Relaxed structures: P-3m1 ZrS2(0001) on 4H SiC(0001)A

3 cells of ZrS2(0001) on 4 of SiC(0001)A, with [01-10] along [11-20]; the film is strained by −3.5% and −3.5% in the plane and +3.3% along its normal. The learned potential PET-MAD placed the film on the substrate, for up to three pairs of terminations. DFT then relaxed up to 6 Å on each side of the interface, with the rest of the substrate held and the rest of the film rigid, and the same atoms of each slab alone.

The interface (40 C, 24 S, 40 Si and 12 Zr atoms), relaxed in r2SCAN+rVV10:
116
Lattice="6.1479 0 0 -3.074 5.3243 0 0 0 60.48" pbc="T T F"
C 0.018 0.01 7.127
C 3.049 0.013 7.133
C 1.536 2.64 7.136
Si 4.608 0.702 7.637
Si 1.532 0.888 7.564
Si 0.149 3.639 7.634
Si 2.921 3.638 7.632
C 4.61 0.903 9.546
C -0.016 3.542 9.545
C 3.088 3.54 9.545
C 1.536 0.887 9.551
Si 0.014 0.008 10.129
Si 3.058 0.009 10.131
Si 1.536 2.645 10.13
Si 4.611 2.661 10.139
C 0 0 12.029
C 3.074 0 12.029
C -1.537 2.662 12.029
C 1.537 2.662 12.029
Si 0 1.775 12.66
Si 3.074 1.775 12.66
Si -1.537 4.437 12.66
Si 1.537 4.437 12.66
C 0 1.775 14.552
C 3.074 1.775 14.552
C -1.537 4.437 14.552
C 1.537 4.437 14.552
Si 0 0 15.175
Si 3.074 0 15.175
Si -1.537 2.662 15.175
Si 1.537 2.662 15.175
C 0 0 17.061
C 3.074 0 17.061
C -1.537 2.662 17.061
C 1.537 2.662 17.061
Si 1.537 0.887 17.691
Si 4.611 0.887 17.691
Si 0 3.549 17.691
Si 3.074 3.549 17.691
C 1.537 0.887 19.583
C 4.611 0.887 19.583
C 0 3.549 19.583
C 3.074 3.549 19.583
Si 0 0 20.206
Si 3.074 0 20.206
Si -1.537 2.662 20.206
Si 1.537 2.662 20.206
C 0 0 22.092
C 3.074 0 22.092
C -1.537 2.662 22.092
C 1.537 2.662 22.092
Si 0 1.775 22.723
Si 3.074 1.775 22.723
Si -1.537 4.437 22.723
Si 1.537 4.437 22.723
C 0 1.775 24.615
C 3.074 1.775 24.615
C -1.537 4.437 24.615
C 1.537 4.437 24.615
Si 0 0 25.238
Si 3.074 0 25.238
Si -1.537 2.662 25.238
Si 1.537 2.662 25.238
C 3.07 0.007 27.135
C -1.522 2.67 27.133
C 1.544 2.654 27.13
C 3.059 5.312 27.129
Si 4.609 0.9 27.75
Si 1.511 0.879 27.751
Si 3.081 3.533 27.762
Si 0.026 3.556 27.76
C 1.471 0.863 29.636
C 4.599 0.918 29.662
C 3.09 3.507 29.666
C 0.059 3.571 29.672
Si 3.038 0.04 30.221
Si -1.474 2.697 30.265
Si 3.008 5.27 30.255
Si 1.559 2.614 30.361
C 1.743 2.224 32.17
S 2.411 4.933 32.324
S 2.588 0.707 32.363
S -1.038 2.962 32.372
Zr 0.452 1.274 33.825
Zr 3.125 2.833 33.882
Zr 0.144 4.902 34.38
S 4.458 1.335 35.45
S 1.214 3.008 35.52
S -2 4.736 35.452
S 2.247 1.23 38.451
S -0.827 3.005 38.451
S 2.247 4.78 38.451
Zr 0.2 1.231 39.952
Zr 3.274 3.006 39.952
Zr 0.2 4.78 39.952
S 4.296 1.232 41.454
S 1.222 3.006 41.454
S -1.852 4.781 41.454
S 2.247 1.23 44.501
S -0.827 3.005 44.501
S 2.247 4.78 44.501
Zr 0.2 1.231 46.002
Zr 3.274 3.006 46.002
Zr 0.2 4.78 46.002
S 4.296 1.232 47.503
S 1.222 3.006 47.503
S -1.852 4.781 47.503
S 2.248 1.232 50.423
S -0.825 3.007 50.423
S 2.248 4.782 50.423
Zr 0.2 1.225 51.916
Zr 3.274 3 51.916
Zr 0.2 4.775 51.916
S 4.298 1.231 53.417
S 1.224 3.006 53.417
S -1.85 4.781 53.417

The strained slab of P-3m1 ZrS2(0001) alone (24 S and 12 Zr atoms), relaxed in r2SCAN+rVV10:
36
Lattice="6.1479 0 0 -3.074 5.3243 0 0 0 34.56" pbc="T T F"
S 2.281 1.186 6.826
S -0.793 2.962 6.826
S 2.279 4.737 6.826
Zr 0.231 1.186 8.323
Zr 3.305 2.96 8.323
Zr 0.231 4.735 8.328
S 4.33 1.188 9.823
S 1.256 2.961 9.824
S -1.819 4.736 9.823
S 2.281 1.177 12.751
S -0.793 2.952 12.751
S 2.281 4.727 12.751
Zr 0.234 1.178 14.253
Zr 3.308 2.953 14.253
Zr 0.234 4.727 14.253
S 4.33 1.179 15.754
S 1.256 2.953 15.754
S -1.818 4.728 15.754
S 2.281 1.177 18.801
S -0.793 2.952 18.801
S 2.281 4.727 18.801
Zr 0.234 1.178 20.303
Zr 3.308 2.953 20.303
Zr 0.234 4.727 20.303
S 4.33 1.179 21.804
S 1.256 2.953 21.804
S -1.818 4.728 21.804
S 2.283 1.179 24.723
S -0.791 2.954 24.723
S 2.283 4.729 24.723
Zr 0.234 1.172 26.216
Zr 3.308 2.947 26.216
Zr 0.234 4.722 26.216
S 4.332 1.178 27.718
S 1.258 2.953 27.718
S -1.816 4.728 27.718

The interface (40 C, 24 S, 40 Si and 12 Zr atoms), relaxed in r2SCAN+rVV10:
116
Lattice="6.1479 0 0 -3.074 5.3243 0 0 0 60.48" pbc="T T F"
C 1.532 0.915 7.131
C 0.015 3.538 7.142
C 3.045 3.537 7.137
Si 1.531 2.664 7.562
Si -1.545 2.845 7.637
Si -2.903 5.225 7.646
Si -0.171 5.233 7.639
C 3.09 0.01 9.547
C 6.129 0.01 9.548
C 4.609 2.639 9.547
C 1.536 2.662 9.553
Si 0.011 1.781 10.154
Si 3.061 1.78 10.154
Si -1.537 4.435 10.156
Si 1.536 4.423 10.154
C 0 1.775 12.05
C 3.074 1.775 12.05
C -1.537 4.437 12.05
C 1.537 4.437 12.05
Si 0 0 12.673
Si 3.074 0 12.673
Si -1.537 2.662 12.673
Si 1.537 2.662 12.673
C 0 0 14.559
C 3.074 0 14.559
C -1.537 2.662 14.559
C 1.537 2.662 14.559
Si 1.537 0.887 15.189
Si 4.611 0.887 15.189
Si 0 3.549 15.189
Si 3.074 3.549 15.189
C 1.537 0.887 17.081
C 4.611 0.887 17.081
C 0 3.549 17.081
C 3.074 3.549 17.081
Si 0 0 17.705
Si 3.074 0 17.705
Si -1.537 2.662 17.705
Si 1.537 2.662 17.705
C 0 0 19.59
C 3.074 0 19.59
C -1.537 2.662 19.59
C 1.537 2.662 19.59
Si 0 1.775 20.221
Si 3.074 1.775 20.221
Si -1.537 4.437 20.221
Si 1.537 4.437 20.221
C 0 1.775 22.113
C 3.074 1.775 22.113
C -1.537 4.437 22.113
C 1.537 4.437 22.113
Si 0 0 22.736
Si 3.074 0 22.736
Si -1.537 2.662 22.736
Si 1.537 2.662 22.736
C 0 0 24.622
C 3.074 0 24.622
C -1.537 2.662 24.622
C 1.537 2.662 24.622
Si 1.537 0.887 25.252
Si 4.611 0.887 25.252
Si 0 3.549 25.252
Si 3.074 3.549 25.252
C -0.01 3.551 27.145
C 3.091 3.551 27.141
C 1.531 0.899 27.158
C 4.606 0.872 27.164
Si 1.543 2.691 27.747
Si 4.614 2.646 27.772
Si -3.069 5.316 27.778
Si -0.02 5.318 27.773
C 1.549 2.73 29.615
C 4.625 2.621 29.679
C -3.059 5.317 29.685
C -0.046 5.316 29.689
Si 3.041 1.787 30.227
Si 0.066 1.786 30.292
Si -1.557 4.371 30.306
Si 1.523 4.505 30.289
C 0.507 1.821 32.042
S 2.191 1.825 32.335
S 1.439 5.108 32.44
S -1.633 3.914 32.469
Zr -0.401 1.851 33.938
Zr 2.472 0.162 34.19
Zr 2.458 3.524 34.185
S 0.414 0.045 35.542
S 3.676 1.855 35.539
S 0.423 3.646 35.558
S 4.558 0.061 38.503
S 1.484 1.836 38.503
S -1.591 3.611 38.503
Zr 2.51 0.061 40.005
Zr -0.564 1.836 40.005
Zr 2.51 3.611 40.005
S 0.459 0.062 41.506
S 3.533 1.837 41.506
S 0.459 3.612 41.506
S 4.558 0.061 44.553
S 1.484 1.836 44.553
S -1.591 3.611 44.553
Zr 2.51 0.061 46.055
Zr -0.564 1.836 46.055
Zr 2.51 3.611 46.055
S 0.459 0.062 47.556
S 3.533 1.837 47.556
S 0.459 3.612 47.556
S 4.559 0.063 50.475
S 1.485 1.838 50.475
S -1.589 3.612 50.475
Zr 2.51 0.056 51.969
Zr -0.564 1.83 51.969
Zr 2.51 3.605 51.969
S 0.46 0.062 53.47
S 3.534 1.837 53.47
S 0.46 3.611 53.47

The interface (40 C, 24 S, 40 Si and 12 Zr atoms), relaxed in r2SCAN+rVV10:
116
Lattice="6.1479 0 0 -3.074 5.3243 0 0 0 60.48" pbc="T T F"
Si 3.072 1.773 6.641
C 1.629 0.942 7.569
C 4.512 0.941 7.567
C 3.071 3.441 7.564
C -0.004 3.549 7.703
Si 3.071 5.324 7.913
Si -1.455 2.71 8.261
Si 1.448 2.712 8.26
Si -0.003 5.225 8.261
C 3.073 5.324 9.968
C 3.073 0.009 10.14
C 1.545 2.656 10.139
C 4.6 2.656 10.139
Si -0.001 1.761 10.706
Si 3.073 1.773 10.739
Si -1.55 4.443 10.706
Si 1.548 4.443 10.706
C 0 1.775 12.608
C 3.074 1.775 12.608
C -1.537 4.437 12.608
C 1.537 4.437 12.608
Si 0 0 13.231
Si 3.074 0 13.231
Si -1.537 2.662 13.231
Si 1.537 2.662 13.231
C 0 0 15.117
C 3.074 0 15.117
C -1.537 2.662 15.117
C 1.537 2.662 15.117
Si 1.537 0.887 15.748
Si 4.611 0.887 15.748
Si 0 3.549 15.748
Si 3.074 3.549 15.748
C 1.537 0.887 17.64
C 4.611 0.887 17.64
C 0 3.549 17.64
C 3.074 3.549 17.64
Si 0 0 18.263
Si 3.074 0 18.263
Si -1.537 2.662 18.263
Si 1.537 2.662 18.263
C 0 0 20.149
C 3.074 0 20.149
C -1.537 2.662 20.149
C 1.537 2.662 20.149
Si 0 1.775 20.779
Si 3.074 1.775 20.779
Si -1.537 4.437 20.779
Si 1.537 4.437 20.779
C 0 1.775 22.671
C 3.074 1.775 22.671
C -1.537 4.437 22.671
C 1.537 4.437 22.671
Si 0 0 23.294
Si 3.074 0 23.294
Si -1.537 2.662 23.294
Si 1.537 2.662 23.294
C 0 0 25.18
C 3.074 0 25.18
C -1.537 2.662 25.18
C 1.537 2.662 25.18
Si 1.536 0.888 25.803
Si 4.605 0.887 25.812
Si 0.003 3.545 25.813
Si 3.076 3.554 25.813
C 1.534 0.889 27.671
C 4.582 0.887 27.716
C 0.014 3.526 27.717
C 3.089 3.573 27.716
Si 6.129 0.032 28.344
Si -1.537 2.662 28.318
Si 1.576 2.662 28.344
Si -0.023 5.295 28.339
C 0.036 0.135 30.201
C 1.64 2.559 30.203
C -0.164 5.301 30.201
C -1.533 2.659 30.254
Si 3.135 1.675 30.779
Si 0.068 1.876 30.77
Si -1.674 4.432 30.778
S 3.553 1.038 32.959
S 0.405 2.549 32.958
S -2.407 4.397 32.959
Zr 1.536 4.431 34.404
Zr 1.539 0.885 34.586
Zr -1.535 2.659 34.677
S 5.62 0.807 36.023
S 2.507 2.725 36.025
S -0.421 4.461 36.025
S 3.593 0.889 38.95
S 0.519 2.663 38.95
S -2.555 4.438 38.95
Zr 1.545 0.889 40.452
Zr -1.529 2.664 40.452
Zr 1.545 4.439 40.452
S -0.506 0.89 41.953
S 2.568 2.665 41.953
S -0.506 4.439 41.953
S 3.593 0.889 45
S 0.519 2.663 45
S -2.555 4.438 45
Zr 1.545 0.889 46.502
Zr -1.529 2.664 46.502
Zr 1.545 4.439 46.502
S -0.506 0.89 48.003
S 2.568 2.665 48.003
S -0.506 4.439 48.003
S 3.594 0.89 50.922
S 0.52 2.665 50.922
S -2.554 4.44 50.922
Zr 1.545 0.883 52.416
Zr -1.529 2.658 52.416
Zr 1.545 4.433 52.416
S -0.505 0.889 53.917
S 2.569 2.664 53.917
S -0.505 4.439 53.917
